Relaxed structures from a DFT study of SiH2(NMe2)2 adsorbed on bare monoclinic HfO2(-111)

They can include metastable forms and reference structures, such as a clean host or a free molecule. Learned potentials proposed many of the starting structures, and made any amorphous part.

A slab (C4H14Hf36N2O72Si), relaxed in r2SCAN+rVV10 with the first 36 atoms held:
129
Lattice="11.8704 0 0 -4.9449 11.0328 0 0 0 30" pbc="T T F"
O 7.925 3.174 5
O 2.319 6.852 5
O -3.286 10.529 5
O 10.59 0.415 5.448
O 4.985 4.093 5.448
O -0.62 7.771 5.448
O 4.385 0.5 5.553
O -1.22 4.177 5.553
O 5.045 7.855 5.553
O 8.164 0.628 5.949
Hf 9.442 2.306 5.904
O 2.559 4.306 5.949
Hf 3.837 5.984 5.904
O -3.046 7.983 5.949
Hf -1.768 9.662 5.904
O 1.771 1.988 6.135
O 8.036 5.665 6.135
O 2.431 9.343 6.135
Hf 3.791 2.556 6.16
Hf -1.815 6.234 6.16
Hf 4.451 9.911 6.16
Hf 6.25 0.095 6.445
Hf 0.579 0.316 6.425
Hf 0.645 3.773 6.445
Hf 6.844 3.994 6.425
Hf 6.91 7.45 6.445
Hf 1.239 7.671 6.425
O 5.826 2.099 6.943
O 0.221 5.776 6.943
O 6.486 9.454 6.943
O -0.571 2.208 7.154
O 5.695 5.886 7.154
O 0.089 9.564 7.154
O 8.513 3.061 7.492
O 2.908 6.738 7.492
O -2.697 10.416 7.492
O 3.739 2.896 8.132
O -1.862 6.568 8.124
O 4.394 10.267 8.127
O 6.643 0.186 8.502
O 1.033 3.859 8.501
O 7.294 7.528 8.491
O 0.226 0.278 8.736
O 6.491 3.937 8.733
O 0.89 7.621 8.731
Hf 5.49 2.019 9.033
Hf -0.111 5.702 9.028
Hf 6.131 9.395 9.047
O 4.215 0.432 9.184
O -1.393 4.112 9.202
O 4.871 7.779 9.171
Hf -0.291 2.253 9.312
Hf 5.98 5.92 9.261
Hf 0.383 9.603 9.273
Hf 8.538 3.539 9.494
Hf 2.938 7.221 9.496
Hf -2.671 10.889 9.481
O 9.647 1.685 9.618
O 4.039 5.347 9.577
O -1.553 9.03 9.579
Hf 2.773 3.763 9.737
Hf -2.838 7.441 9.715
Hf 8.394 0.065 9.771
O 1.774 1.837 10.041
O 8.026 5.517 10.032
O 2.419 9.193 10.052
O -3.965 9.274 10.228
O 7.223 1.928 10.294
O 1.619 5.596 10.277
O -1.08 6.568 10.632
O 5.128 10.192 10.639
O 4.509 2.874 10.651
O -0.207 2.787 11.324
O 5.999 6.41 11.266
O 0.419 10.107 11.28
O 8.822 3.607 11.645
O 3.227 7.243 11.61
O -2.349 10.95 11.617
O 2.419 3.672 11.838
O -3.186 7.391 11.788
O 8.039 0.013 11.874
O 0.188 0.115 12.205
Hf 1.42 1.731 12.241
Hf 7.59 2.015 12.334
Hf 7.646 5.494 12.316
Hf 2.004 5.681 12.323
Hf 2.097 9.146 12.344
Hf -3.608 9.366 12.283
Hf 4.447 3.23 12.62
O 6.467 3.81 12.61
Hf -1.129 6.954 12.584
O 0.89 7.468 12.615
Hf 5.163 10.602 12.705
O 6.368 8.822 12.768
O 5.69 1.493 12.883
Hf -1.296 3.584 12.891
O 0.114 5.126 12.889
Hf 5.066 7.177 12.853
Hf -0.511 10.831 12.872
O 9.461 1.651 13.212
O 3.859 5.278 13.224
O -2.351 5.46 13.25
O -1.708 8.955 13.183
O 3.235 1.69 13.328
O 3.935 9.008 13.329
O 0.176 2.227 13.849
O 6.588 6.304 13.767
O 0.999 9.947 13.775
H 1.388 0.021 14.442
H -4.168 9.365 14.724
N 6.225 10.899 14.822
C -4.27 10.431 14.994
Si 11.06 1.752 15.224
H 8.397 3.198 15.227
N -1.397 3.573 15.152
H 0.572 4.27 15.435
H 8.866 4.868 15.599
H -0.682 5.521 15.592
C 9.147 3.821 15.723
H 5.584 9.07 15.669
H 4.355 10.347 15.671
H 9.723 1.432 15.817
C -0.433 4.473 15.799
C 5.415 10.143 15.804
H -3.953 10.497 16.042
H 0.151 1.779 16.369
H 9.121 3.561 16.787
H 5.689 10.413 16.832
H -0.446 4.328 16.885

A slab (C4H14Hf36N2O72Si), relaxed in r2SCAN+rVV10 with the first 36 atoms held:
129
Lattice="11.8704 0 0 -4.9449 11.0328 0 0 0 30" pbc="T T F"
O 7.925 3.174 5
O 2.319 6.852 5
O -3.286 10.529 5
O 10.59 0.415 5.448
O 4.985 4.093 5.448
O -0.62 7.771 5.448
O 4.385 0.5 5.553
O -1.22 4.177 5.553
O 5.045 7.855 5.553
O 8.164 0.628 5.949
Hf 9.442 2.306 5.904
O 2.559 4.306 5.949
Hf 3.837 5.984 5.904
O -3.046 7.983 5.949
Hf -1.768 9.662 5.904
O 1.771 1.988 6.135
O 8.036 5.665 6.135
O 2.431 9.343 6.135
Hf 3.791 2.556 6.16
Hf -1.815 6.234 6.16
Hf 4.451 9.911 6.16
Hf 6.25 0.095 6.445
Hf 0.579 0.316 6.425
Hf 0.645 3.773 6.445
Hf 6.844 3.994 6.425
Hf 6.91 7.45 6.445
Hf 1.239 7.671 6.425
O 5.826 2.099 6.943
O 0.221 5.776 6.943
O 6.486 9.454 6.943
O -0.571 2.208 7.154
O 5.695 5.886 7.154
O 0.089 9.564 7.154
O 8.513 3.061 7.492
O 2.908 6.738 7.492
O -2.697 10.416 7.492
O 3.739 2.893 8.128
O -1.876 6.59 8.14
O 4.401 10.252 8.12
O 6.629 0.183 8.492
O 1.033 3.852 8.498
O 7.31 7.53 8.503
O 0.23 0.259 8.738
O 6.5 3.95 8.732
O 0.886 7.623 8.734
Hf 5.483 2.022 9.028
Hf -0.14 5.715 9.046
Hf 6.168 9.369 9.036
O 4.208 0.432 9.212
O -1.393 4.104 9.171
O 4.877 7.785 9.183
Hf -0.282 2.237 9.265
Hf 5.984 5.924 9.265
Hf 0.373 9.601 9.28
Hf 8.545 3.546 9.49
Hf 2.935 7.217 9.485
Hf -2.678 10.867 9.52
O 9.648 1.674 9.576
O 4.039 5.349 9.568
O -1.56 9.029 9.594
Hf 8.374 0.083 9.712
Hf 2.765 3.762 9.726
Hf -2.82 7.44 9.8
O 2.426 9.197 10.031
O 1.775 1.822 10.051
O 8.034 5.527 10.077
O 7.218 1.921 10.264
O 1.616 5.603 10.27
O -3.99 9.269 10.299
O 4.523 2.893 10.639
O 5.148 10.227 10.611
O -1.099 6.533 10.667
O -0.235 2.757 11.264
O 6.003 6.399 11.269
O 0.409 10.097 11.284
O 8.84 3.548 11.588
O 3.236 7.246 11.601
O -2.376 10.916 11.699
O 8.039 0.018 11.811
O 2.43 3.696 11.811
O -3.137 7.398 11.936
Hf 1.429 1.79 12.309
Hf 7.632 2.019 12.306
Hf 7.686 5.463 12.32
Hf 2.006 5.687 12.312
Hf 2.077 9.134 12.298
O 0.164 0.146 12.517
Hf -3.64 9.4 12.452
Hf 4.471 3.279 12.596
O 6.5 3.813 12.602
O 0.895 7.462 12.605
Hf 5.096 10.579 12.568
Hf -1.109 6.823 12.736
O 6.304 8.834 12.745
Hf 5.063 7.158 12.839
O 5.729 1.531 12.87
Hf -1.185 3.436 12.862
O 0.122 5.125 12.895
Hf -0.455 10.939 12.899
O 9.477 1.608 13.225
O 3.865 5.291 13.222
O 3.292 1.758 13.306
O -2.351 5.259 13.308
O -1.596 8.962 13.252
O 3.915 9.037 13.319
O 0.34 2.565 13.763
O 6.589 6.282 13.756
O 1.074 9.992 13.75
N -3.518 9.521 14.832
H 1.859 0.586 14.939
H -1.092 10.511 14.893
Si -1.741 9.101 15.008
N -1.093 7.346 15.066
H 7.453 7.613 15.138
H 0.864 8.19 15.09
H 0.181 0.152 15.252
C -3.729 10.875 15.407
H 6.43 8.991 15.513
H 9.027 6.249 15.565
H 0.768 6.466 15.552
C 0.281 7.443 15.629
C 7.454 8.61 15.573
C -1.854 6.457 15.965
H -1.323 5.506 16.059
H -1.677 9.212 16.523
H -3.515 10.864 16.482
H 7.745 8.57 16.63
H 0.237 7.724 16.687
H -1.944 6.904 16.963

A slab (C4H14Hf36N2O72Si), relaxed in r2SCAN+rVV10 with the first 36 atoms held:
129
Lattice="11.8704 0 0 -4.9449 11.0328 0 0 0 30" pbc="T T F"
O 7.925 3.174 5
O 2.319 6.852 5
O -3.286 10.529 5
O 10.59 0.415 5.448
O 4.985 4.093 5.448
O -0.62 7.771 5.448
O 4.385 0.5 5.553
O -1.22 4.177 5.553
O 5.045 7.855 5.553
O 8.164 0.628 5.949
Hf 9.442 2.306 5.904
O 2.559 4.306 5.949
Hf 3.837 5.984 5.904
O -3.046 7.983 5.949
Hf -1.768 9.662 5.904
O 1.771 1.988 6.135
O 8.036 5.665 6.135
O 2.431 9.343 6.135
Hf 3.791 2.556 6.16
Hf -1.815 6.234 6.16
Hf 4.451 9.911 6.16
Hf 6.25 0.095 6.445
Hf 0.579 0.316 6.425
Hf 0.645 3.773 6.445
Hf 6.844 3.994 6.425
Hf 6.91 7.45 6.445
Hf 1.239 7.671 6.425
O 5.826 2.099 6.943
O 0.221 5.776 6.943
O 6.486 9.454 6.943
O -0.571 2.208 7.154
O 5.695 5.886 7.154
O 0.089 9.564 7.154
O 8.513 3.061 7.492
O 2.908 6.738 7.492
O -2.697 10.416 7.492
O 3.726 2.912 8.141
O -1.87 6.568 8.12
O 4.398 10.244 8.128
O 6.639 0.165 8.5
O 1.043 3.848 8.504
O 7.287 7.534 8.489
O 0.239 0.277 8.733
O 6.494 3.947 8.726
O 0.891 7.614 8.736
Hf 5.46 2.038 9.047
Hf -0.093 5.689 9.041
Hf 6.141 9.375 9.027
O 4.214 0.425 9.173
O -1.388 4.109 9.195
O 4.868 7.787 9.226
Hf -0.278 2.248 9.268
Hf 5.979 5.918 9.265
Hf 0.378 9.587 9.264
Hf 8.54 3.541 9.483
Hf 2.921 7.172 9.523
Hf -2.666 10.907 9.49
O 9.641 1.673 9.562
O 4.051 5.349 9.583
O -1.566 9.031 9.566
Hf 8.371 0.084 9.724
Hf -2.835 7.441 9.709
Hf 2.786 3.768 9.816
O 8.019 5.521 10.045
O 1.77 1.859 10.096
O 2.442 9.16 10.069
O 7.226 1.927 10.262
O 1.614 5.59 10.298
O -3.995 9.274 10.259
O -1.123 6.563 10.606
O 5.191 10.265 10.633
O 4.511 2.858 10.661
O -0.273 2.699 11.278
O 6.001 6.414 11.281
O 0.419 10.094 11.26
O 8.838 3.576 11.602
O -2.376 10.888 11.577
O 3.239 7.176 11.722
O 8.035 0.017 11.807
O -3.18 7.371 11.812
O 2.509 3.753 11.961
Hf 1.407 1.802 12.345
Hf 7.614 2.01 12.303
Hf 7.68 5.461 12.307
Hf 2.083 9.145 12.314
Hf -3.582 9.376 12.303
Hf 1.946 5.728 12.528
O 0.814 7.511 12.519
O 0.245 0.134 12.649
O 6.496 3.793 12.577
Hf -1.176 6.903 12.566
Hf 5.133 10.635 12.589
O 0.016 5.153 12.687
O 5.729 1.43 12.841
Hf 4.519 3.117 12.752
Hf -1.215 3.485 12.841
O 6.371 8.873 12.817
Hf 5.142 7.247 12.851
Hf -0.538 10.781 12.851
O 9.467 1.612 13.216
O -1.738 8.963 13.224
O 3.257 1.558 13.278
O -2.365 5.367 13.329
O 3.958 9.107 13.287
O 3.953 5.298 13.531
O 0.313 2.638 13.764
O 6.634 6.339 13.752
O 1.003 9.935 13.76
N 1.94 5.978 14.84
H 3.277 7.634 14.928
H 2.371 3.643 14.993
H 6.343 4.757 15.021
N 4.734 3.375 15.054
Si 3.39 4.726 15.071
H 1.578 8.068 15.083
H 0.428 4.571 15.267
C 2.32 7.307 15.339
H 6.808 3.072 15.37
H -0.09 6.277 15.376
C 6.044 3.845 15.531
H 3.358 1.878 15.641
C 0.732 5.573 15.565
H 5.069 1.407 15.745
C 4.356 2.228 15.892
H 3.845 5.341 16.358
H 2.436 7.281 16.43
H 6.002 4.041 16.61
H 0.913 5.581 16.648
H 4.382 2.503 16.955
